Relaxed structures: Pm-3m ZrIr3(100) on Pm-3m SrTiO3(100)

1 cell of ZrIr3(100) on 1 of SrTiO3(100), with [001] along [010]; the film is strained by −1.0% and −1.0% in the plane and +0.9% along its normal. The learned potential PET-MAD placed the film on the substrate, for up to three pairs of terminations. DFT then relaxed up to 6 Å on each side of the interface, with the rest of the substrate held and the rest of the film rigid, and the same atoms of each slab alone.

The strained slab of Pm-3m ZrIr3(100) alone (9 Ir and 3 Zr atoms), relaxed in r2SCAN+rVV10:
12
Lattice="3.902 0 0 0 3.902 0 0 0 23.04" pbc="T T F"
Zr 1.956 0.005 6.653
Ir 0.004 1.954 6.676
Ir 0.005 0.004 8.577
Ir 1.955 1.955 8.577
Zr 1.956 0.004 10.585
Ir 0.005 1.955 10.58
Ir 0.004 0.003 12.556
Ir 1.956 1.956 12.556
Zr 1.956 0.006 14.527
Ir 0.004 1.955 14.566
Ir 0.007 0.001 16.437
Ir 1.957 1.956 16.436

The interface (9 Ir, 15 O, 5 Sr, 5 Ti and 3 Zr atoms), relaxed in r2SCAN+rVV10:
37
Lattice="3.902 0 0 0 3.902 0 0 0 43.2" pbc="T T F"
O 1.948 1.948 6.903
Sr 0.004 0.002 7.112
O 3.901 1.949 8.849
Ti 1.952 1.952 8.804
O 1.95 3.9 8.848
O 1.95 1.949 10.815
Sr 0.002 0.001 10.857
O 1.951 0 12.75
O 0 1.951 12.75
Ti 1.951 1.951 12.75
Sr 0 0 14.701
O 1.951 1.951 14.701
O 1.951 0 16.652
O 0 1.951 16.652
Ti 1.951 1.951 16.652
Sr 0 0 18.603
O 1.951 1.951 18.603
O 1.951 0 20.547
O 0 1.951 20.547
Ti 1.951 1.951 20.55
Sr 3.901 0.001 22.469
O 1.95 1.952 22.494
O 1.95 0.001 24.353
O 3.901 1.952 24.353
Ti 1.95 1.952 24.451
Ir 1.948 0.001 26.431
Ir 3.9 1.952 26.431
Ir 3.9 0.001 28.298
Zr 1.949 1.952 28.426
Ir 1.949 0.001 30.376
Ir 3.899 1.952 30.376
Zr 1.947 1.954 32.319
Ir 3.9 0.001 32.359
Ir 0 1.952 34.344
Ir 1.954 3.901 34.344
Zr 1.953 1.952 36.316
Ir 0.002 3.9 36.257

The strained slab of Pm-3m ZrIr3(100) alone (9 Ir and 3 Zr atoms), relaxed in r2SCAN+rVV10:
12
Lattice="3.902 0 0 0 3.902 0 0 0 23.04" pbc="T T F"
Ir 1.944 0.006 6.559
Ir 3.894 1.954 6.559
Ir 3.894 0.005 8.482
Zr 1.943 1.957 8.501
Ir 1.943 0.005 10.486
Ir 3.894 1.956 10.486
Zr 1.942 1.957 12.441
Ir 3.894 0.005 12.481
Ir 1.948 0.003 14.466
Ir 3.897 1.955 14.466
Ir 3.899 0.002 16.379
Zr 1.947 1.956 16.438

The interface (9 Ir, 15 O, 5 Sr, 5 Ti and 3 Zr atoms), relaxed in r2SCAN+rVV10:
37
Lattice="3.902 0 0 0 3.902 0 0 0 43.2" pbc="T T F"
O 1.989 0.035 6.663
O 0.046 1.979 6.669
Ti 1.89 1.905 6.757
Sr 3.867 3.886 8.497
O 1.97 1.957 8.598
O 1.979 0.001 10.549
O 0.022 1.952 10.548
Ti 1.908 1.948 10.565
Sr 0 0 12.487
O 1.951 1.951 12.487
O 1.951 0 14.438
O 0 1.951 14.438
Ti 1.951 1.951 14.438
Sr 0 0 16.389
O 1.951 1.951 16.389
O 1.951 0 18.34
O 0 1.951 18.34
Ti 1.951 1.951 18.34
Sr 3.901 0.001 20.252
O 1.952 1.951 20.304
O 1.952 0 22.24
O 0.001 1.951 22.24
Ti 1.95 1.952 22.228
Sr 0.001 0.001 23.982
O 1.953 1.951 24.285
Zr 1.953 1.952 26.382
Ir 0.002 0.001 27
Ir 1.953 0.001 28.722
Ir 0.002 1.952 28.722
Zr 1.953 1.952 30.717
Ir 0.002 0.001 30.775
Ir 1.954 0.001 32.721
Ir 0.002 1.951 32.721
Ir 0.002 0.001 34.731
Zr 1.954 1.954 34.692
Ir 1.955 0.002 36.601
Ir 0.005 1.949 36.602
